Relaxed surfaces of CaB2C4 (Amm2)

Miller indices refer to the conventional cell with roughly a = 4.3 Å, b = 7.9 Å, c = 4.5 Å. A slab's termination, or an adsorbate's site, needn't be the most stable one. Unless it was free, the lattice is the bulk crystal's, which may come from another functional.

A (100) slab (16 B, 32 C and 8 Ca atoms), relaxed in r2SCAN+rVV10:
56
Lattice="4.5682 0 0 -0.0226 7.8993 0 0 0 32.489" pbc="T T F"
Ca 4.474 7.826 7.718
C 1.516 2.646 9.631
C 0.783 3.901 9.634
B 3.809 3.958 9.62
B 1.512 5.275 9.631
B 1.542 0.014 9.725
C 0.787 1.376 9.691
B 3.792 1.355 9.722
C 2.966 2.647 9.654
C 3.061 5.318 9.688
C 0.686 6.588 9.714
C 3.781 6.567 9.741
C 3.061 7.852 9.735
Ca 2.238 3.89 11.838
Ca 4.517 7.841 11.892
C 1.523 2.64 14.048
C 2.984 2.651 14.047
C 0.798 3.909 14.042
B 3.823 3.967 14.043
B 1.551 0.017 14.075
B 3.81 1.346 14.068
C 0.795 1.375 14.068
B 1.516 5.295 14.05
C 3.068 5.324 14.053
C 0.689 6.6 14.07
C 3.795 6.588 14.069
C 3.071 7.858 14.075
Ca 2.239 3.885 16.231
Ca 4.512 7.834 16.258
B 1.55 0.017 18.446
B 3.811 1.345 18.439
C 0.795 1.374 18.436
C 1.523 2.638 18.42
C 2.985 2.65 18.419
C 0.798 3.908 18.414
B 3.824 3.967 18.414
B 1.515 5.296 18.421
C 3.068 5.324 18.421
C 0.689 6.6 18.442
C 3.796 6.589 18.441
C 3.071 7.858 18.447
Ca 2.244 3.892 20.597
Ca 4.511 7.839 20.651
C 1.508 2.617 22.748
C 0.788 1.369 22.801
C 2.981 2.638 22.775
C 0.788 3.902 22.754
B 3.815 3.964 22.764
B 1.497 5.304 22.767
C 3.06 5.326 22.798
C 0.671 6.596 22.835
B 1.537 0.008 22.869
B 3.807 1.325 22.858
C 3.789 6.595 22.858
C 3.056 7.85 22.855
Ca 2.202 3.877 24.771

A (100) slab (8 B, 16 C and 4 Ca atoms), relaxed in r2SCAN+rVV10 with the first 14 atoms held:
28
Lattice="4.5569 0 0 -2.2784 3.9594 0 0 0 30.3053" pbc="T T F"
Ca 0.074 0 11.877
C 1.516 0 14.061
C 2.975 0 14.061
C 0.777 1.261 14.061
B 3.774 1.332 14.061
B 1.495 2.628 14.061
C -1.502 2.698 14.061
Ca 0.074 0 16.244
C 1.516 0 18.428
C 2.975 0 18.428
C 0.777 1.261 18.428
B 3.774 1.332 18.428
B 1.495 2.628 18.428
C -1.502 2.698 18.428
Ca 0.144 0 7.503
C 1.526 0 9.682
C 2.985 0 9.667
C 0.787 1.26 9.67
B 3.784 1.331 9.665
B 1.505 2.628 9.665
C -1.491 2.7 9.67
Ca 0.076 0 20.637
C 1.53 0 22.837
C 2.986 0 22.793
B -0.76 1.327 22.848
C 0.802 1.261 22.828
B 1.518 2.632 22.848
C -1.476 2.699 22.828
